Relaxed structures: P21/m In6S7(001) on Pnma InSbS3(001)

1 cell of In6S7(001) on 1 of InSbS3(001), with [010] along [010]; the film is strained by +2.0% and −1.5% in the plane and −0.3% along its normal. The learned potential PET-MAD placed the film on the substrate, for up to three pairs of terminations. DFT then relaxed up to 6 Å on each side of the interface, with the rest of the substrate held and the rest of the film rigid, and the same atoms of each slab alone.

The interface (30 In, 46 S and 6 Sb atoms), relaxed in r2SCAN+rVV10:
82
Lattice="3.827 0 0 0 9.3148 0 0 0 67.2" pbc="T T F"
S 2.871 7.647 7.18
Sb 0.962 9.114 8.111
S 0.959 4.524 8.305
In 2.874 5.961 9.193
S 2.869 1.451 9.747
S 0.961 7.773 10.169
In 0.961 3.293 10.527
S 2.876 4.712 11.465
Sb 2.871 0.223 11.932
S 0.957 1.771 12.671
S 0.957 6.428 13.829
Sb 2.87 4.899 14.611
S 2.87 0.031 15.025
In 0.957 7.915 15.982
S 0.957 3.176 16.36
S 2.87 6.138 16.807
In 2.87 1.4 17.185
S 0.957 9.284 18.141
Sb 0.957 4.416 18.555
S 2.87 2.887 19.337
S 2.87 7.544 20.495
Sb 0.957 9.092 21.233
S 0.957 4.585 21.796
In 2.87 6.032 22.669
S 2.87 1.561 23.017
S 0.956 7.853 23.415
In 0.958 3.269 24.037
S 2.871 4.772 24.934
Sb 2.871 0.104 25.056
S 0.957 1.58 26.001
S 0.962 7.378 26.848
In 2.876 5.785 27.684
S 0.963 4.175 28.26
In 0.963 8.654 29.071
In 0.964 2.068 29.703
S 2.876 7.246 29.928
S 2.878 2.795 31.218
In 0.966 5.344 31.417
S 0.965 9.124 32.511
In 2.879 1.282 33.334
S 2.88 6.121 33.577
S 0.967 2.911 34.543
In 0.967 7.612 34.572
In 2.881 4.563 35.619
S 2.881 9.275 35.647
S 0.967 6.058 36.616
In 0.967 1.584 36.855
S 2.881 3.054 37.682
S 0.968 0.023 38.923
In 2.885 6.667 38.867
In 2.88 0.893 40.356
S 0.966 4.917 40.504
In 2.88 3.466 41.414
S 2.882 8.121 41.963
In 0.966 6.397 42.692
S 0.967 1.658 43.407
S 2.878 4.826 43.571
In 2.881 0.093 44.29
S 0.965 7.68 45.019
In 0.965 3.029 45.552
S 2.879 1.576 46.471
In 0.967 5.595 46.628
S 2.879 6.473 48.058
In 0.961 9.141 48.109
S 0.965 3.433 49.3
In 2.879 4.906 50.122
S 2.88 0.43 50.365
S 0.967 6.535 51.331
In 0.967 1.921 51.361
S 2.881 3.584 52.435
In 2.881 8.187 52.407
S 0.967 0.367 53.404
In 0.967 5.207 53.643
S 2.881 6.678 54.47
In 2.894 1.237 55.481
S 0.967 3.788 55.847
S 0.961 8.608 56.977
In 2.88 4.537 57.346
In 2.875 7.26 58.01
S 2.878 2.533 58.897
In 0.961 0.782 59.094
S 2.87 8.65 60.128

The strained slab of P21/m In6S7(001) alone (24 In and 28 S atoms), relaxed in r2SCAN+rVV10:
52
Lattice="3.827 0 0 0 9.3148 0 0 0 48" pbc="T T F"
S 0.966 7.142 7.344
In 2.879 5.71 8.384
S 0.966 3.966 8.615
In 0.966 8.529 9.464
In 0.966 1.948 10.147
S 2.879 7.191 10.51
S 2.88 2.677 11.668
In 0.97 5.234 11.973
S 0.966 9.092 13.024
In 2.88 1.25 13.846
S 2.881 6.088 14.089
S 0.969 2.878 15.056
In 0.969 7.58 15.085
In 2.883 4.531 16.131
S 2.883 9.243 16.16
S 0.969 6.025 17.129
In 0.969 1.551 17.367
S 2.883 3.022 18.195
In 2.886 6.635 19.38
S 0.97 9.305 19.436
In 2.882 0.86 20.869
S 0.968 4.884 21.017
In 2.882 3.433 21.927
S 2.884 8.088 22.476
In 0.967 6.364 23.205
S 0.969 1.625 23.92
S 2.88 4.793 24.083
In 2.882 0.061 24.803
S 0.966 7.648 25.532
In 0.967 2.996 26.065
S 2.88 1.543 26.984
In 0.969 5.562 27.141
S 2.881 6.441 28.57
In 0.963 9.108 28.622
S 0.966 3.401 29.812
In 2.88 4.874 30.635
S 2.881 0.397 30.878
S 0.969 6.502 31.844
In 0.969 1.889 31.873
S 2.883 3.552 32.948
In 2.883 8.155 32.92
S 0.969 0.334 33.917
In 0.969 5.175 34.156
S 2.883 6.646 34.983
In 2.896 1.204 35.993
S 0.969 3.756 36.36
S 0.963 8.575 37.49
In 2.881 4.504 37.858
In 2.877 7.228 38.523
S 2.88 2.501 39.41
In 0.963 0.75 39.607
S 2.872 8.617 40.64
